Relaxed point defects in Ca2LaGeS4Cl3 (Cmc21)

Each is one defect in a periodic cell, named by the atoms that it adds and removes. Nearby atoms may have rearranged, and its site needn't be the most stable one. Unless it was free, the lattice is the bulk crystal's, which may come from another functional.

Cl in place of one Ca atom (Ca11Cl19Ge6La6S24, charge -3), loosely relaxed in r2SCAN:
66
Lattice="-9.4027 0 6.3564 4.7013 -8.7051 6.3564 4.7013 8.7051 6.3564" pbc="T T T"
S -0.164 -0.614 1.195
Ca 2.089 -0.832 2.864
Ca -2.019 -1.421 3.127
Ge 0.023 2.805 3.608
S 0.097 0.727 4.41
S 2.987 -5.006 4.543
S 0.084 -2.786 4.525
S 1.805 3.77 4.558
Cl -6.378 -1.157 5.618
Cl -3.021 -1.106 5.621
Cl -4.503 2.198 5.65
Ca -1.969 1.409 6.234
Ca 2.772 -7.326 6.302
Cl 2.894 -1.367 6.25
Ca 2.155 1.389 6.376
La -0.003 5.351 6.353
Ge -0.078 -2.813 6.743
Ge 4.655 6.031 6.798
S -1.872 -3.786 7.64
S -0.094 -0.755 7.606
S 1.574 -3.944 7.745
S 0.012 2.822 7.721
S 4.578 -5.814 7.789
S -3.003 4.958 7.751
S 2.896 5.012 7.758
Cl -6.633 1.481 7.903
Cl -3 1.092 8.711
Cl 1.642 -7.61 8.831
Cl -4.758 -2.067 8.92
Cl 6.385 1.011 8.911
Cl -0.054 6.572 8.936
Cl 4.759 -2.251 9.03
Cl 2.971 1.07 8.981
Ca 2.05 -1.55 9.309
La -4.955 3.185 9.361
La 4.779 3.393 9.419
La -0.174 -5.406 9.543
Ca -2.087 -1.476 9.456
Ge -4.656 -6.019 9.954
Ge -0.066 2.747 9.953
S -0.067 0.681 10.742
Cl -5.573 0.775 10.692
S -2.947 -4.848 10.75
S 3.003 -4.901 10.945
S -0.013 -2.835 10.877
S -1.833 3.711 10.89
S 1.679 3.784 10.875
S -4.727 5.774 10.933
Cl 2.966 -1.15 11.914
Cl -3.065 -1.096 11.996
Cl 6.333 -1.093 11.997
Cl 4.688 2.125 12.03
Ca 1.985 1.412 12.536
La -4.628 -3.463 12.711
Ca -2.033 1.373 12.703
La -0.097 5.367 12.686
Cl -4.552 2.618 12.875
Ge -0.008 -2.741 13.107
S -0.004 -0.671 13.888
S -1.796 -3.68 14.038
S -0.055 2.819 14.06
S -2.941 5.233 14.201
Cl 2.966 1.055 15.04
Ca -1.935 -1.403 15.872
Ca 1.924 -1.368 15.914
S 0.018 0.63 17.076

Cl in place of one Ca atom (Ca11Cl19Ge6La6S24, charge +2, atomic moments summing to 0.7 μB), loosely relaxed in r2SCAN:
66
Lattice="-9.4027 0 6.3564 4.7013 -8.7051 6.3564 4.7013 8.7051 6.3564" pbc="T T T"
S -0.201 -0.95 1.241
Ca -2.052 -1.36 3.367
Ge -0.283 2.934 3.825
S -0.175 0.798 4.384
S 0.136 -2.877 4.494
S 1.564 3.921 4.517
S 3.041 -4.871 4.574
Cl 3.052 -1.152 5.493
Cl -6.476 -1.217 5.804
Cl -2.916 -1.157 5.899
Ca 2.071 1.372 6.097
Cl -4.676 2.145 6.143
Ca -2.051 1.448 6.465
La -0.043 5.378 6.555
Ge 0.019 -2.84 6.664
Ge 4.75 5.745 6.656
S 0.255 -0.904 7.615
S -1.469 -3.99 7.741
S 0.129 2.766 7.746
S -2.94 4.996 7.838
S 2.955 5.016 7.772
S 3.689 -5.255 7.938
S 2 -4.022 8.12
Cl 3.079 1.094 8.698
Cl 1.602 -7.691 8.838
Cl -4.638 -2.216 8.846
Cl 4.65 -2.017 8.834
Cl -2.943 0.955 8.966
Cl 6.548 1.076 8.978
Cl -6.581 1.175 9.061
Ca -7.238 -1.441 9.244
Cl 0.04 6.477 9.225
Ca -1.954 -1.603 9.431
La -4.69 3.198 9.387
La 4.725 3.249 9.478
Ca 2.111 -1.31 9.706
Ge -4.578 -5.655 9.902
La 0.005 -5.502 9.923
Ge 0.115 2.698 9.973
S -2.823 -4.599 10.7
S 0.155 0.664 10.828
S -1.701 3.655 10.847
S -4.711 5.763 10.832
S 1.847 3.778 10.884
S 0.062 -2.805 11.008
S 2.761 -4.836 11.258
Cl -2.937 -1.007 11.939
Cl 6.355 -1.148 11.98
Cl 4.791 2.146 12.077
Cl -4.701 2.24 12.136
Cl 3.059 -1.039 12.23
Cl -3.602 -7.201 12.585
La -4.528 -3.194 12.582
Ca 7.34 1.32 12.62
La -0.08 5.346 12.553
Ca -1.961 1.415 12.689
Ca 2.132 1.531 12.727
Ge 0.005 -2.708 13.235
S -1.778 -3.798 14.039
S -2.93 4.794 14.02
S -0.055 -0.666 14.112
S 0.049 2.877 14.076
Cl 3.018 1.117 15.27
Ca -2.157 -1.645 15.824
Ca 2.064 -1.402 15.939
S 0.232 0.887 17.198

Cl in place of one Ca atom (Ca11Cl19Ge6La6S24, charge -2, atomic moments summing to 0.7 μB), relaxed in r2SCAN:
66
Lattice="-9.4027 0 6.3564 4.7013 -8.7051 6.3564 4.7013 8.7051 6.3564" pbc="T T T"
S -0.228 -0.676 1.171
Ca 2.027 -0.915 2.753
Ca -2.037 -1.464 3.148
Ge 0.042 2.766 3.701
S 0.08 0.683 4.42
S 0.126 -2.799 4.519
S 3.018 -4.99 4.59
S 1.806 3.78 4.573
Cl -3.019 -1.114 5.648
Cl -6.393 -1.133 5.728
Cl -4.549 2.222 5.777
Ca 2.72 -7.369 6.248
Cl 2.96 -1.303 6.287
Ca -1.987 1.396 6.262
Ca 2.183 1.382 6.346
La -0.02 5.356 6.393
Ge -0.025 -2.836 6.74
Ge 4.617 5.964 6.778
S -0.056 -0.778 7.599
S -1.807 -3.813 7.658
S 0.013 2.81 7.712
S 2.861 4.962 7.746
S 4.637 -5.853 7.816
S 1.648 -3.96 7.754
Cl -7.053 1.685 7.837
S -2.993 4.977 7.76
Cl -3.019 1.112 8.731
Cl 1.691 -7.594 8.843
Cl -4.763 -2.117 8.936
Cl 6.401 1.05 8.906
Cl 4.788 -2.286 9.011
Cl 2.973 1.073 8.975
Cl -0.054 6.572 8.977
Ca 2.089 -1.539 9.302
La -4.964 3.239 9.329
Ca -2.062 -1.47 9.437
La 4.729 3.366 9.42
La -0.136 -5.407 9.595
Ge -0.048 2.752 9.948
Ge -4.64 -6 9.98
Cl -5.694 0.768 10.474
S -0.064 0.692 10.742
S -2.917 -4.85 10.786
S 2.991 -4.924 10.93
S 0.014 -2.82 10.872
S -1.805 3.739 10.885
S 1.706 3.782 10.873
S -4.738 5.756 10.908
Cl 2.977 -1.154 11.918
Cl 6.322 -1.124 11.974
Cl -3.064 -1.036 11.958
Cl 4.696 2.12 12.034
La -4.584 -3.374 12.649
Ca 1.988 1.401 12.566
Ca -2.014 1.421 12.697
La -0.071 5.353 12.687
Cl -4.597 2.53 12.776
Ge 0.026 -2.701 13.094
S 0.025 -0.643 13.9
S -1.782 -3.63 14.015
S -0.027 2.836 14.087
S -2.98 5.157 14.17
Cl 3.001 1.066 15.079
Ca -1.929 -1.375 15.856
Ca 1.939 -1.341 15.97
S 0.03 0.644 17.1

Cl in place of one La atom (Ca12Cl19Ge6La5S24, charge -2), relaxed in r2SCAN:
66
Lattice="-9.4027 0 6.3564 4.7013 -8.7051 6.3564 4.7013 8.7051 6.3564" pbc="T T T"
S 0.142 -0.644 1.316
Ca -1.995 -1.376 3.065
Ca 2.109 -1.441 3.33
Ge 0.012 2.758 3.734
S 2.856 -4.985 4.431
S 0.007 0.673 4.419
S -0.04 -2.833 4.603
S 1.789 3.728 4.601
Cl -6.366 -1.109 5.591
Cl -3.026 -1.091 5.589
Cl 3.002 -1.053 5.812
Cl -4.652 2.122 5.809
Ca 2.59 -7.155 6.225
La -0.032 5.455 6.237
Ca -1.973 1.36 6.364
Ca 2.049 1.371 6.357
Ge -0.113 -2.758 6.837
Ge 4.787 6.007 6.821
Cl 4.671 -4.026 7.162
S 4.728 -5.933 7.75
S -1.908 -3.763 7.708
S -0.118 -0.697 7.659
S 0.026 2.88 7.717
S -2.856 4.937 7.71
S 3.037 4.986 7.746
S 1.531 -3.795 7.863
Cl 1.686 -7.541 8.815
Cl 6.337 0.993 8.827
Cl -6.37 1.133 8.843
Cl -4.705 -2.071 8.905
Cl -2.991 1.081 8.879
Cl 3.016 1.111 8.907
Cl 0.033 6.551 8.917
Ca 2.005 -1.431 9.498
La 4.818 3.364 9.506
La -0.189 -5.354 9.553
La -4.601 3.358 9.573
Cl 4.693 -2.179 9.72
Ca -2.084 -1.488 9.655
Ge 0.007 2.77 9.939
Ge -4.723 -5.948 9.982
S -2.893 -5.045 10.838
S 0.015 0.71 10.759
S 2.929 -4.993 10.941
S -1.75 3.761 10.904
S 1.735 3.802 10.882
S 0.029 -2.861 10.988
S -4.682 5.892 10.956
Cl -3.031 -1.085 12.089
Cl 4.632 2.182 12.129
Cl 2.907 -1.019 12.158
Cl 6.502 -1.029 12.222
Cl -4.68 2.252 12.234
Ca -2.613 -7.313 12.592
Ca -2.028 1.317 12.656
Ca 1.956 1.478 12.661
La 0.011 5.338 12.734
Ge 0.026 -2.775 13.216
S -0.015 -0.704 13.998
S -0.052 2.803 14.087
S -2.871 4.989 14.096
S -1.609 -3.818 14.244
Cl 3.021 1.017 15.137
Ca 2.025 -1.449 15.792
Ca -2.032 -1.454 15.896
S -0.034 0.683 17.161

Cl in place of one La atom (Ca12Cl19Ge6La5S24, charge -4), relaxed in r2SCAN:
66
Lattice="-9.4027 0 6.3564 4.7013 -8.7051 6.3564 4.7013 8.7051 6.3564" pbc="T T T"
S 0.122 -0.656 1.351
Ca -1.951 -1.376 3.142
Ca 2.095 -1.478 3.429
Ge -0.007 2.599 3.668
S 2.779 -5.032 4.244
S -0.044 -2.914 4.616
S -0.047 0.564 4.598
S 1.776 3.622 4.656
Cl -6.381 -1.037 5.637
Cl -3.032 -1.113 5.66
Cl 2.948 -0.826 5.827
Cl -4.697 2.099 5.893
La 0.044 5.419 6.187
Ca 2.713 -6.893 6.382
Ca -2.005 1.375 6.428
Ca 1.977 1.455 6.43
Ge 4.76 6.029 6.826
Ge -0.082 -2.86 6.862
S -1.881 -3.85 7.719
S 1.583 -3.958 7.803
S -0.093 -0.834 7.775
S -0.021 2.909 7.765
S -2.882 4.92 7.784
S 3.021 4.998 7.772
S 4.724 -5.741 7.898
Cl 6.316 0.942 8.746
Cl 1.668 -7.602 8.864
Cl -4.724 -2.102 8.917
Cl -6.363 1.076 8.911
Cl -3.011 1.075 8.939
Cl 0.04 6.551 8.907
Cl 2.998 1.068 8.957
Ca 2.175 -1.626 9.357
La 4.837 3.304 9.461
La -0.152 -5.421 9.606
Cl 4.768 -2.392 9.645
La -4.7 3.353 9.6
Ca -2.111 -1.611 9.706
Ge -4.709 -5.936 9.95
Ge -0.006 2.805 9.979
S -2.809 -5.101 10.713
S 0.01 0.759 10.782
S -1.768 3.829 10.908
S 1.726 3.84 10.906
S 2.962 -5.076 11.044
S 0.075 -2.879 10.988
S -4.714 5.903 10.951
Cl 2.941 -1.081 12.043
Cl -2.936 -0.865 12.045
Cl 4.669 2.128 12.084
Cl 6.48 -0.953 12.173
Cl -4.687 2.319 12.305
Cl -4.762 -3.407 12.557
Ca -2.011 1.452 12.636
Ca 2.008 1.454 12.604
La -0.024 5.361 12.745
Ca -2.771 -7.12 12.773
Ge 0.027 -2.813 13.232
S 0.012 -0.737 14.02
S 0.007 2.799 14.048
S -2.896 4.984 14.079
S -1.666 -3.836 14.197
Cl 3.058 0.957 15.055
Ca -2.075 -1.468 15.86
Ca 2.02 -1.445 15.854
S -0.036 0.737 17.206

Cl in place of one La atom (Ca12Cl19Ge6La5S24, charge -1, atomic moments summing to 0.7 μB), loosely relaxed in r2SCAN:
66
Lattice="-9.4027 0 6.3564 4.7013 -8.7051 6.3564 4.7013 8.7051 6.3564" pbc="T T T"
S 0.136 -0.619 1.3
Ca -1.993 -1.374 3.074
Ca 2.118 -1.422 3.324
Ge 0.004 2.757 3.741
S 2.857 -5.018 4.435
S 0.001 0.669 4.416
S -0.022 -2.828 4.606
S 1.789 3.726 4.592
Cl -6.361 -1.117 5.583
Cl -3.015 -1.098 5.605
Cl 3.001 -1.074 5.818
Cl -4.668 2.128 5.814
Ca 2.582 -7.199 6.232
La -0.028 5.441 6.234
Ca -1.984 1.366 6.373
Ca 2.049 1.359 6.356
Ge -0.094 -2.741 6.831
Ge 4.782 6.02 6.822
Cl 4.669 -4.032 7.169
S 4.72 -5.944 7.747
S -1.868 -3.767 7.733
S -0.109 -0.686 7.661
S 0.024 2.88 7.722
S -2.883 4.921 7.715
S 3.031 5 7.74
S 1.568 -3.769 7.863
Cl 1.693 -7.541 8.816
Cl 6.354 1.014 8.844
Cl -4.7 -2.108 8.916
Cl -6.371 1.142 8.856
Cl -3.003 1.093 8.89
Cl 3.019 1.119 8.909
Cl 0.042 6.538 8.911
Ca 2.013 -1.404 9.514
La 4.788 3.376 9.491
La -0.16 -5.372 9.559
La -4.616 3.364 9.598
Cl 4.673 -2.189 9.721
Ca -2.096 -1.463 9.653
Ge -4.724 -5.944 9.939
Ge 0.005 2.78 9.941
S 0.014 0.71 10.757
S -2.902 -5.079 10.851
S 2.918 -4.996 10.942
S -1.756 3.763 10.905
S 1.741 3.808 10.876
S 0.004 -2.857 10.985
S -4.672 5.923 10.955
Cl -3.028 -1.105 12.106
Cl 4.652 2.206 12.126
Cl 2.901 -1.028 12.179
Cl 6.501 -1.048 12.206
Cl -4.685 2.257 12.253
Ca -2.602 -7.352 12.617
Ca -2.043 1.311 12.65
Ca 1.985 1.493 12.646
La 0.01 5.342 12.721
Ge 0.018 -2.771 13.213
S -0.011 -0.694 13.996
S -0.047 2.802 14.064
S -2.879 5.002 14.101
S -1.635 -3.809 14.229
Cl 3.016 1.033 15.142
Ca 2.06 -1.464 15.773
Ca -2.073 -1.467 15.881
S -0.026 0.678 17.108

Cl in place of one La atom (Ca12Cl19Ge6La5S24, charge -3, atomic moments summing to 0.7 μB), relaxed in r2SCAN:
66
Lattice="-9.4027 0 6.3564 4.7013 -8.7051 6.3564 4.7013 8.7051 6.3564" pbc="T T T"
S 0.128 -0.657 1.316
Ca -1.968 -1.369 3.099
Ca 2.081 -1.446 3.328
Ge 0.004 2.726 3.647
S 2.835 -5.011 4.369
S -0.016 0.649 4.455
S -0.036 -2.878 4.61
S 1.783 3.665 4.636
Cl -6.374 -1.064 5.62
Cl -3.022 -1.105 5.619
Cl 2.985 -0.976 5.758
Cl -4.685 2.11 5.85
La 0.006 5.43 6.235
Ca 2.67 -7.058 6.323
Ca -1.981 1.374 6.359
Ca 2.011 1.381 6.366
Cl 4.662 -3.494 6.781
Ge -0.089 -2.818 6.847
Ge 4.775 6.005 6.826
S -1.901 -3.797 7.707
S -0.087 -0.759 7.683
S 0.015 2.872 7.734
S 4.72 -5.792 7.795
S 1.551 -3.892 7.844
S -2.864 4.935 7.752
S 3.029 4.987 7.763
Cl 6.327 0.946 8.792
Cl 1.67 -7.564 8.853
Cl -4.713 -2.087 8.902
Cl -6.362 1.105 8.874
Cl -2.986 1.083 8.877
Cl 3.012 1.068 8.919
Cl 0.036 6.547 8.939
Ca 2.067 -1.544 9.461
La 4.834 3.328 9.483
La -0.181 -5.377 9.59
Ca -2.078 -1.517 9.628
La -4.64 3.348 9.594
Cl 4.728 -2.295 9.762
Ge -4.717 -5.953 9.965
Ge 0.004 2.765 9.951
S -2.878 -5.054 10.796
S 0.021 0.709 10.764
S -1.754 3.765 10.908
S 1.732 3.805 10.885
S 2.945 -5.028 10.99
S 0.027 -2.863 11.001
S -4.686 5.889 10.961
Cl -3.008 -0.992 12.012
Cl 2.904 -1.049 12.131
Cl 4.657 2.15 12.103
Cl 6.497 -0.98 12.233
Cl -4.678 2.272 12.278
Ca 1.984 1.472 12.628
Ca -2.711 -7.212 12.698
Ca -2.009 1.347 12.652
La -0.008 5.344 12.733
Ge 0.019 -2.8 13.238
S -0.025 -0.724 14.013
S -0.03 2.794 14.066
S -2.878 4.983 14.09
S -1.631 -3.844 14.24
Cl 3.027 1.004 15.099
Ca 2.014 -1.43 15.826
Ca -2.048 -1.48 15.912
S -0.03 0.694 17.175

Cl in place of one Ge atom (Ca12Cl19Ge5La6S24, charge +1), loosely relaxed in r2SCAN:
66
Lattice="-9.4027 0 6.3564 4.7013 -8.7051 6.3564 4.7013 8.7051 6.3564" pbc="T T T"
S -0.136 -0.74 1.313
Ca 1.981 -1.424 3.148
Ca -2.036 -1.142 3.383
Cl -0.008 2.343 3.728
S 2.902 -4.916 4.36
S -0.058 -2.865 4.542
S -0.091 0.586 4.79
S 2.221 3.961 5.366
Cl 2.966 -1.108 5.68
Cl -4.748 2.043 5.733
Cl -3.078 -1.071 5.86
Cl -6.437 -1.029 5.865
Ca 2.742 -7.197 6.267
La 4.629 -3.4 6.302
Ca 1.972 1.291 6.51
La 0.041 5.534 6.46
Ca -2.081 1.427 6.55
Ge 4.789 6.031 6.658
Ge -0.031 -2.792 6.792
S -2.831 4.661 7.198
S 2.935 4.701 7.179
S 4.67 -5.744 7.345
S -1.799 -3.802 7.678
S 1.715 -3.813 7.727
S -0.038 -0.75 7.678
S 0.002 2.884 7.8
Cl 6.441 1.028 8.844
Cl 1.75 -7.439 8.904
Cl -4.785 -2.159 8.971
Cl -3.083 1.035 9.02
Cl 3.062 1.051 8.982
Cl -6.5 1.184 9.006
Cl 4.721 -2.326 9.083
Cl 0.019 6.636 9.075
La -0.085 -5.309 9.544
Ca -2.135 -1.532 9.505
Ca 2.043 -1.493 9.502
La 4.821 3.268 9.556
La -4.686 3.245 9.765
Ge -4.678 -5.924 9.902
Ge -0.001 2.761 9.997
S -2.931 -4.826 10.745
S 0.017 0.695 10.784
S -4.557 5.946 10.807
S -0.081 -2.783 10.883
S -1.791 3.774 10.889
S 1.745 3.842 10.854
S 2.59 -4.683 11.712
Cl 3.027 -1.044 12.026
Cl 6.446 -1.044 11.976
Cl -2.969 -1.168 12.116
Cl 4.741 2.174 12.13
Cl -4.636 1.972 12.281
Ca 2.055 1.497 12.556
Ca -2.697 -7.06 12.708
Ca -1.967 1.34 12.653
La -0.036 5.343 12.713
Ge -0.043 -2.799 13.08
S 0.118 -0.819 13.999
S 0.002 2.8 14.028
S -3.007 4.945 14.069
S -1.623 -3.914 14.16
Cl 3.069 1.175 15.063
Ca -2.014 -1.481 15.793
Ca 2.072 -1.096 16.029
S 0.079 0.729 17.092

Cl in place of one Ge atom (Ca12Cl19Ge5La6S24, charge +3), relaxed in r2SCAN:
66
Lattice="-9.4027 0 6.3564 4.7013 -8.7051 6.3564 4.7013 8.7051 6.3564" pbc="T T T"
S -0.2 -0.795 1.366
Ca 1.993 -1.462 3.089
Cl -0.038 2.906 3.259
Ca -2.102 -1.219 3.432
S -0.064 -2.973 4.425
S 2.922 -5.006 4.558
S -0.103 0.347 5.115
S 2.238 4.024 5.251
Cl 3.013 -1.078 5.599
Cl -4.789 2.087 5.683
Cl -3.177 -1.054 5.868
Cl -6.461 -1.047 5.991
Ca 2.657 -7.381 6.319
La 4.594 -3.284 6.298
Ca 2.139 1.421 6.394
Ca -2.211 1.553 6.459
La 0.043 5.501 6.489
Ge -0.052 -2.826 6.622
Ge 4.78 5.977 6.696
S -0.05 -0.539 7.011
S -2.816 4.64 7.099
S 2.909 4.632 7.126
S 4.617 -5.828 7.598
S -1.785 -3.656 7.706
S 1.699 -3.619 7.73
S 0.01 2.841 7.733
Cl -3.132 1.036 8.933
Cl 3.07 1.004 8.902
Cl 6.504 0.981 8.893
Cl 1.781 -7.436 8.982
Cl -4.783 -2.259 9.042
Cl 4.73 -2.332 9.035
Cl -6.57 1.223 9.106
Cl -0.011 6.596 9.115
La -0.078 -5.26 9.528
Ca -2.214 -1.451 9.568
Ca 2.117 -1.454 9.616
La 4.829 3.152 9.57
La -4.639 3.273 9.783
Ge 0.014 2.711 9.933
Ge -4.67 -5.942 9.996
S 0.004 0.605 10.655
S -4.498 5.946 10.849
S -2.965 -4.833 10.908
S -0.112 -2.731 10.859
S -1.758 3.705 10.878
S 1.751 3.754 10.857
S 2.582 -4.603 11.565
Cl 6.439 -1.118 11.954
Cl 3.072 -1.027 12.087
Cl -2.975 -1.157 12.174
Cl 4.718 2.187 12.215
Cl -4.56 1.989 12.288
Ca 1.999 1.439 12.601
Ca -1.895 1.331 12.695
La -0.044 5.305 12.717
Ca -2.621 -7.121 12.793
Ge -0.028 -2.781 13.06
S 0.156 -0.816 14.017
S 0.02 2.815 14.125
S -3.014 4.88 14.097
S -1.593 -3.915 14.153
Cl 3.061 1.226 15.117
Ca -1.968 -1.544 15.806
Ca 2.105 -1.058 16.108
S 0.116 0.729 17.221

Cl in place of one Ge atom (Ca12Cl19Ge5La6S24, charge -1), loosely relaxed in r2SCAN:
66
Lattice="-9.4027 0 6.3564 4.7013 -8.7051 6.3564 4.7013 8.7051 6.3564" pbc="T T T"
S 0.036 -0.637 1.319
Ca 2.079 -1.489 3.14
Ca -2.016 -1.352 3.2
Cl -0.631 2.459 3.578
S 2.929 -4.878 4.423
S 0.004 -2.818 4.592
S -0.21 0.705 4.723
S 1.981 3.884 4.744
Cl -6.379 -1.105 5.647
Cl -3.048 -1.083 5.739
Cl 2.986 -1.049 5.676
Cl -4.801 2.093 5.789
Ca 2.691 -7.195 6.232
Ca 2.054 1.543 6.306
La 0.258 5.294 6.314
La 4.691 -3.398 6.354
Ca -2.187 1.476 6.58
Ge 0.001 -2.763 6.817
Ge 4.728 6.022 6.831
S 4.698 -5.834 7.417
S -0.015 -0.686 7.593
S -1.762 -3.769 7.727
S 1.739 -3.779 7.768
S -0.007 2.828 7.789
S -3.033 4.819 7.768
S 3.003 5.03 7.846
Cl 1.555 -7.646 8.747
Cl -4.679 -2.158 8.95
Cl -6.525 1.087 8.928
Cl 3.018 1.115 8.866
Cl 6.399 1.06 8.868
Cl 4.673 -2.177 9.008
Cl 0.032 6.493 8.988
Cl -3.136 1.085 9.058
La -0.081 -5.373 9.544
Ca -2.012 -1.439 9.511
Ca 2.017 -1.397 9.511
La 4.752 3.363 9.512
La -4.956 3.407 9.737
Ge -4.697 -5.948 9.934
Ge 0.009 2.746 10.005
S -2.936 -4.907 10.814
S 0.02 0.659 10.777
S 0.017 -2.868 10.944
S -1.737 3.743 10.949
S 1.771 3.743 10.926
S -4.619 5.965 10.965
S 2.796 -4.977 11.149
Cl -3.012 -1.121 12.026
Cl 6.44 -1.039 12.043
Cl 3.051 -1.178 12.054
Cl 4.689 2.179 12.124
Cl -4.628 2.152 12.326
Ca 2.032 1.357 12.643
Ca -2.758 -7.302 12.666
Ca -1.977 1.355 12.682
La -0.004 5.334 12.693
Ge -0.036 -2.82 13.184
S 0.001 -0.748 13.968
S -1.826 -3.781 14.084
S 0.017 2.808 14.062
S -2.926 4.964 14.076
Cl 2.97 1.068 15.181
Ca 2.062 -1.477 15.802
Ca -2.023 -1.477 15.873
S -0.012 0.695 17.081

Cl in place of one Ge atom (Ca12Cl19Ge5La6S24, charge -3), loosely relaxed in r2SCAN:
66
Lattice="-9.4027 0 6.3564 4.7013 -8.7051 6.3564 4.7013 8.7051 6.3564" pbc="T T T"
S 0.041 -0.617 1.213
Ca 1.82 -1.272 3.331
Ca -1.842 -1.235 3.279
S 2.934 -4.939 4.442
S -0.046 0.478 4.527
S -0.028 -2.988 4.641
S 2.017 3.86 4.717
Cl -6.358 -1.144 5.589
Cl -3.043 -1.193 5.763
Cl 3.007 -1.133 5.773
Cl -4.75 1.979 5.803
Ca 1.915 1.429 6.138
Ca 2.757 -7.238 6.277
La 0.26 5.255 6.273
La 4.692 -3.484 6.412
Ca -1.88 1.26 6.38
Ge 4.739 6.024 6.8
Ge -0.042 -2.81 6.855
S 4.772 -5.914 7.437
S -0.069 -0.775 7.728
S -1.763 -3.873 7.786
S 1.72 -3.786 7.788
S 0.018 2.823 7.793
S -3.098 4.872 7.844
S 3.016 5.072 7.845
Cl 1.603 -7.637 8.772
Cl 6.411 1.049 8.842
Cl 2.981 1.116 8.786
Cl -6.388 1.057 8.858
Cl -3.026 1.091 8.929
Cl 0.041 6.512 8.928
Cl -4.781 -2.155 8.967
Cl 4.685 -2.049 8.988
Ca -2.136 -1.499 9.491
Ca 1.991 -1.394 9.549
La 4.734 3.332 9.46
La 0.066 -5.347 9.677
Cl 3.639 -5.233 9.723
La -4.932 3.37 9.724
Ge -4.686 -5.968 9.947
Ge 0.033 2.738 10.003
S -2.926 -4.922 10.821
S 0.06 0.671 10.807
S -1.73 3.72 10.948
S 1.771 3.761 10.935
S -4.585 5.941 10.931
S -0.094 -2.791 10.962
S 2.626 -4.813 11.521
Cl -3.048 -1.127 12.024
Cl 6.432 -1.046 12.01
Cl 3.034 -1.14 12.087
Cl 4.727 2.108 12.059
Cl -4.628 2.096 12.293
Ca -2.717 -7.339 12.652
Ca -1.976 1.324 12.658
Ca 2.079 1.425 12.66
La -0.047 5.31 12.742
Ge -0.073 -2.791 13.196
S -0.036 -0.716 13.972
S -1.846 -3.782 14.096
S 0.002 2.784 14.069
S -2.93 5.004 14.115
Cl 3.024 1.111 15.19
Ca 2.077 -1.44 15.759
Ca -2.012 -1.493 15.88
S 0.023 0.665 17.064

Cl in place of one Ge atom (Ca12Cl19Ge5La6S24, charge +2, atomic moments summing to 0.7 μB), loosely relaxed in r2SCAN:
66
Lattice="-9.4027 0 6.3564 4.7013 -8.7051 6.3564 4.7013 8.7051 6.3564" pbc="T T T"
S 0.048 -0.691 1.435
Ca -2.173 -1.456 3.13
Ca 2.053 -1.558 3.317
Cl 0.43 3.283 3.97
S -0.092 -3.072 4.425
S 2.945 -4.955 4.558
S -0.079 0.141 5.102
Cl -3.153 -1.184 5.624
S 2.429 4.195 5.555
Cl 3.042 -1.153 5.818
Cl -4.926 2.024 5.818
Cl -6.396 -1.071 5.876
Ca 2.077 1.492 6.135
La -0.067 5.366 6.115
Ca -2.251 1.416 6.252
Ca 2.646 -7.232 6.445
La 4.711 -3.383 6.447
Ge -0.093 -2.963 6.632
S -0.101 -0.677 7.01
S 3.18 4.846 7.411
S -0.076 2.816 7.608
S 4.629 -5.816 7.729
S -1.842 -3.738 7.719
S 1.641 -3.76 7.766
Cl 2.994 1.107 8.713
Cl 6.49 0.968 8.85
Cl -3.153 1.082 8.793
Cl -0.112 6.519 8.818
Cl -4.743 -2.184 8.993
Cl 4.708 -2.204 9.135
Cl 1.819 -7.466 9.162
Cl -6.534 1.18 9.332
Ca 2.03 -1.355 9.411
La 4.852 3.148 9.448
Ca -2.212 -1.382 9.507
La -0.155 -5.289 9.658
Ge -0.036 2.719 9.813
La -4.629 3.317 9.763
Ge -4.682 -5.953 10.004
S -0.025 0.616 10.562
S -0.177 -2.687 10.839
S -1.78 3.692 10.828
S 1.69 3.752 10.771
S -2.959 -4.896 10.932
S -4.418 5.978 10.89
S 2.305 -4.665 11.585
Cl 2.984 -1.043 11.92
Cl -3.006 -1.137 12.1
Cl 4.7 2.137 12.088
Cl 6.449 -1.06 12.159
Cl -4.518 2.041 12.28
Ca 1.997 1.441 12.516
Ca -1.874 1.298 12.664
La -0.045 5.27 12.712
Ca -2.768 -7.272 12.958
Ge -0.128 -2.704 13.048
Ge -4.395 6.08 13.108
S 1.737 -4.022 13.468
S 0.112 -0.743 13.997
S 0.03 2.786 14.123
S -2.815 4.916 14.111
S -1.685 -3.789 14.214
Cl 3.09 1.214 15.023
Ca -1.91 -1.433 15.987
Ca 2.134 -1.05 16.022
S 0.058 0.712 17.229
